Relaxed surfaces of LiNaCr2O7 (Cmcm)

Miller indices refer to the conventional cell with roughly a = 13.4 Å, b = 5.6 Å, c = 9.2 Å. A slab's termination, or an adsorbate's site, needn't be the most stable one. Unless it was free, the lattice is the bulk crystal's, which may come from another functional.

A (310) slab (16 Cr, 8 Li, 8 Na and 56 O atoms), relaxed in r2SCAN+rVV10 with the first 54 atoms held:
88
Lattice="9.3221 0 0 0 11.0635 0 0 0 33.0936" pbc="T T F"
Cr 6.992 4.194 12.437
O 5.596 4.771 13.036
O 8.387 4.771 13.036
O 0.935 0.189 13.135
O 3.726 0.189 13.135
Na 0 2.48 13.085
O 2.331 2.455 13.068
Na 4.661 2.48 13.085
O 6.992 2.505 13.103
Cr 2.331 0.766 13.733
O 2.331 8.988 14.342
O 6.992 8.975 14.333
O 0.935 6.696 14.379
O 3.726 6.696 14.379
Cr 2.331 7.457 14.714
Li 0 4.96 14.816
Li 4.661 4.96 14.816
Cr 6.992 2.463 14.918
O 2.331 0.945 15.299
O 6.992 0.932 15.29
O 5.596 3.224 15.253
O 8.387 3.224 15.253
Cr 6.992 9.154 15.899
Na 0 7.44 16.547
O 2.331 7.415 16.529
Na 4.661 7.44 16.547
O 5.596 9.731 16.497
O 8.387 9.731 16.497
O 0.935 5.149 16.597
O 3.726 5.149 16.597
O 6.992 7.465 16.564
Cr 2.331 5.726 17.195
O 0.935 0.593 17.841
O 3.726 0.593 17.841
O 2.331 2.885 17.803
O 6.992 2.872 17.794
Cr 2.331 1.353 18.176
Li 0 9.92 18.278
Li 4.661 9.92 18.278
Cr 6.992 7.423 18.379
O 5.596 8.184 18.714
O 8.387 8.184 18.714
O 2.331 5.905 18.761
O 6.992 5.892 18.752
Cr 6.992 3.051 19.36
Na 0 1.337 20.008
O 2.331 1.311 19.991
Na 4.661 1.337 20.008
O 6.992 1.362 20.026
O 5.596 3.628 19.959
O 8.387 3.628 19.959
O 0.935 10.109 20.058
O 3.726 10.109 20.058
Cr 2.331 10.686 20.656
O 6.997 10.677 7.66
Cr 7.33 10.426 9.173
O 8.948 10.479 9.475
O 6.91 8.735 9.575
Na 9.27 8.166 9.864
O 6.477 0.307 10.169
O 3.647 1.665 10.845
O 2.33 3.987 10.816
O 0.899 1.743 10.901
O 6.995 4.031 10.876
Cr 2.302 2.473 11.255
Li 4.805 11.033 11.338
Cr 6.824 8.546 11.357
Li 9.306 10.945 11.368
O 6.859 6.984 11.625
O 8.243 9.239 11.791
O 5.482 9.271 11.865
O 0.821 5.609 21.229
O 3.582 5.641 21.302
O 2.197 7.896 21.469
Li 4.645 3.935 21.725
Cr 2.163 6.335 21.737
Cr 6.963 1.343 21.839
Li 0.144 3.848 21.756
O 5.56 2.074 22.193
O 8.308 2.152 22.249
O 2.334 10.849 22.218
O 6.991 10.893 22.278
O 1.816 3.509 22.924
Na 4.609 6.714 23.23
O 2.249 6.146 23.518
O 4.287 4.401 23.619
Cr 2.669 4.455 23.92
O 2.336 4.203 25.434
